Relaxed surfaces of MgPt5 (Cmmm)

Miller indices refer to the conventional cell with roughly a = 4.0 Å, b = 12.0 Å, c = 3.9 Å. A slab's termination, or an adsorbate's site, needn't be the most stable one. Unless it was free, the lattice is the bulk crystal's, which may come from another functional.

A (131) slab (5 Mg and 25 Pt atoms), relaxed in r2SCAN:
30
Lattice="5.536 0 0 1.342 7.2553 0 0 0 23.4736" pbc="T T F"
Mg 1.468 4.031 7.042
Pt 2.88 1.619 7.243
Pt 5.583 1.583 7.211
Pt 4.256 3.982 7.225
Pt 5.583 6.417 7.21
Pt 2.823 6.487 7.275
Pt 1.451 2.479 9.449
Mg 4.219 2.471 9.442
Pt 2.805 4.83 9.427
Pt 2.839 0.036 9.544
Pt 0.079 0.096 9.532
Pt 5.593 4.92 9.494
Mg 1.454 0.92 11.737
Pt 4.222 0.92 11.737
Pt 2.825 3.349 11.717
Pt 5.593 3.292 11.665
Pt 1.425 5.746 11.757
Pt 4.193 5.802 11.808
Pt 2.829 1.744 13.942
Pt 5.605 1.803 13.93
Pt 4.193 4.175 13.979
Pt 1.445 4.265 14.046
Pt 2.799 6.616 14.024
Mg 5.566 6.624 14.031
Pt 5.564 0.22 16.231
Pt 1.427 2.608 16.199
Pt 5.53 5.112 16.249
Pt 2.861 0.257 16.262
Pt 4.203 2.678 16.264
Mg 2.782 5.064 16.431

A (151) slab (6 Mg and 30 Pt atoms), relaxed in r2SCAN:
36
Lattice="5.536 0 0 -1.454 9.126 0 0 0 24.5797" pbc="T T F"
Pt 4.188 5.535 7.33
Pt 1.455 5.513 7.351
Mg 0.044 7.837 7.665
Pt 2.815 7.787 7.839
Pt 0.104 0.923 8.391
Pt 2.864 0.973 8.467
Pt 1.443 3.238 8.867
Pt 4.244 3.29 8.92
Pt 0.049 5.616 9.605
Mg 2.818 5.638 9.606
Pt 1.391 7.95 10.175
Pt 4.184 8.021 10.262
Pt 4.231 1.206 10.849
Pt 1.46 1.255 10.848
Mg 0.07 3.537 11.322
Pt 2.833 3.527 11.356
Pt 4.198 5.854 11.908
Pt 1.427 5.889 11.961
Pt 0.027 8.261 12.619
Pt 2.792 8.295 12.672
Pt 0.075 1.497 13.224
Mg 2.838 1.486 13.258
Pt 1.448 3.769 13.732
Pt 4.213 3.817 13.731
Pt 2.806 6.128 14.318
Pt 0.063 6.2 14.405
Pt 1.405 8.534 14.975
Mg 4.172 8.512 14.974
Pt 4.2 1.734 15.66
Pt 1.465 1.785 15.713
Pt 0.044 4.05 16.112
Pt 2.804 4.101 16.189
Pt 4.175 6.363 16.741
Mg 1.41 6.312 16.915
Pt -0.001 8.636 17.229
Pt 2.802 8.614 17.249

A (010) slab (3 Mg and 15 Pt atoms), relaxed in r2SCAN:
18
Lattice="3.8947 0 0 0 3.9343 0 0 0 30.231" pbc="T T F"
Pt 1.947 0 7.243
Pt 0 1.967 7.266
Mg 0 0 9.141
Pt 1.947 1.967 9.159
Pt 1.947 0 11.148
Pt 0 1.967 11.077
Pt 1.947 1.967 13.087
Pt 0 0 13.205
Pt 1.947 0 15.116
Mg 0 1.967 15.116
Pt 0 0 17.026
Pt 1.947 1.967 17.144
Pt 1.947 0 19.083
Pt 0 1.967 19.154
Mg 0 0 21.09
Pt 1.947 1.967 21.072
Pt 1.947 0 22.988
Pt 0 1.967 22.965

A (111) slab (5 Mg and 25 Pt atoms), relaxed in r2SCAN:
30
Lattice="5.536 0 0 -1.398 6.1088 0 0 0 26.9302" pbc="T T F"
Pt 1.488 1.446 7.344
Pt 4.228 1.523 7.343
Mg 1.458 5.356 7.909
Pt 4.229 5.409 8.11
Pt 0.054 3.25 8.927
Pt 2.83 3.273 8.869
Pt 4.207 0.923 9.923
Pt 1.445 1.01 9.941
Pt 1.447 4.826 10.726
Mg 4.205 4.818 10.752
Pt 2.822 2.596 11.706
Pt 0.068 2.666 11.71
Pt 1.453 0.296 12.531
Pt 4.221 0.369 12.545
Mg 1.454 4.228 13.465
Pt 4.222 4.228 13.465
Pt 0.085 1.977 14.385
Pt 2.853 2.051 14.399
Pt 2.84 5.79 15.22
Pt 0.086 5.859 15.224
Pt 1.461 3.63 16.204
Mg 4.239 3.637 16.178
Pt 2.861 1.336 16.99
Pt 0.099 1.423 17.007
Pt 2.854 5.205 18.003
Pt 0.078 5.182 18.061
Pt 4.215 3.046 18.82
Mg 1.45 3.099 19.021
Pt 0.078 0.824 19.587
Pt 2.817 0.901 19.586
